Relaxed structures: Ge/Cd0.625Mg0.375S on Ge(110)

Each layer is strained to the substrate's lattice, and an alloy is one quasirandom cell.

A superlattice of the two layers (Cd20Ge64Mg12S32), relaxed in r2SCAN:
128
Lattice="7.9903 0 0 0 11.3 0 0 0 32.7262" pbc="T T T"
Ge 1.993 9.984 0.887
Ge 5.998 9.984 0.887
Ge 3.995 0.074 1.046
Ge 2.002 4.417 0.995
Ge 5.988 4.417 0.995
Ge 0 0.084 1.065
Ge 0 5.8 1.081
Ge 3.995 5.806 1.091
Ge 0 1.677 2.946
Ge 3.995 1.675 2.929
Ge 1.998 3.088 3.027
Ge 5.992 3.088 3.027
Ge 0 7.364 2.978
Ge 3.995 7.372 2.984
Ge 1.996 8.774 2.999
Ge 5.995 8.774 2.999
Ge 3.995 0.265 4.948
Ge 0 0.267 4.96
Ge 1.999 4.493 5.017
Ge 5.992 4.493 5.017
Ge 0 5.903 4.956
Ge 3.995 5.906 4.96
Ge 1.997 10.155 5.007
Ge 5.994 10.155 5.007
Ge 0 1.681 6.961
Ge 3.995 1.677 6.954
Ge 1.999 3.089 7.013
Ge 5.991 3.089 7.013
Ge 0 7.327 6.954
Ge 3.995 7.326 6.963
Ge 1.998 8.739 7
Ge 5.992 8.739 7
Ge 3.995 0.262 8.949
Ge 0 0.264 8.954
Ge 1.998 4.505 9.006
Ge 5.993 4.505 9.006
Ge 0 5.917 8.953
Ge 3.995 5.918 8.966
Ge 1.997 10.152 9
Ge 5.993 10.152 9
Ge 0 1.671 10.95
Ge 3.995 1.677 10.941
Ge 0 7.33 10.944
Ge 1.997 3.086 11.004
Ge 5.994 3.086 11.004
Ge 3.995 7.333 10.96
Ge 1.997 8.742 11.006
Ge 5.994 8.741 11.006
Ge 0 0.273 12.948
Ge 3.995 0.276 12.933
Ge 0 5.931 12.937
Ge 2.006 4.538 12.988
Ge 5.985 4.538 12.988
Ge 3.995 5.955 12.97
Ge 2.002 10.167 13.012
Ge 5.988 10.167 13.012
Ge 2.005 2.977 14.886
Ge 5.985 2.977 14.886
Ge 2.03 8.593 14.908
Ge 5.96 8.593 14.908
Ge 0 1.604 14.979
Ge 3.995 1.586 14.976
Ge 0 7.255 14.97
Ge 3.995 7.159 15.089
Cd 0 5.653 16.943
Cd 0 11.279 16.935
S 2.024 4.039 16.984
S 5.966 4.039 16.984
S 2 9.666 16.997
S 5.99 9.666 16.997
Cd 3.995 11.297 16.968
Mg 3.995 5.481 17.082
Cd 2.009 2.611 19.131
Cd 5.981 2.611 19.131
Cd 2.013 8.221 19.107
Cd 5.977 8.221 19.107
S 0 1.114 19.212
S 0 6.728 19.246
S 3.995 6.662 19.186
S 3.995 1.073 19.28
S 2.002 4.081 21.202
S 5.989 4.081 21.202
Mg 0 5.43 21.28
Mg 3.995 5.445 21.285
S 2.069 9.551 21.271
S 5.921 9.551 21.271
Cd 0 10.994 21.289
Mg 3.995 11.008 21.275
S 0 1.145 23.348
S 3.995 1.073 23.274
Cd 2.021 2.633 23.266
Cd 5.969 2.633 23.266
S 0 6.83 23.268
S 3.995 6.764 23.336
Mg 2.017 8.18 23.281
Mg 5.974 8.18 23.281
S 2 9.505 25.319
S 5.99 9.505 25.319
S 2.061 4.011 25.379
S 5.929 4.011 25.379
Cd 0 5.466 25.41
Mg 3.995 5.452 25.398
Cd 0 11.034 25.435
Cd 3.995 11.05 25.427
S 0 1.117 27.54
Cd 2.02 2.628 27.483
Cd 5.97 2.628 27.483
S 3.995 6.647 27.516
Cd 2.023 8.213 27.473
Cd 5.967 8.213 27.473
S 3.995 1.053 27.593
S 0 6.725 27.606
S 2.001 4.06 29.555
S 5.989 4.06 29.555
Mg 0 5.395 29.636
Mg 3.995 5.409 29.611
S 2.065 9.586 29.59
S 5.926 9.586 29.59
Mg 3.995 11.035 29.638
Cd 0 11.032 29.66
Mg 2.003 8.295 31.634
Mg 5.988 8.295 31.634
S 3.995 1.145 31.663
S 0 1.213 31.733
S 3.995 6.849 31.671
S 0 6.86 31.669
Cd 2.026 2.79 31.765
Cd 5.964 2.79 31.765
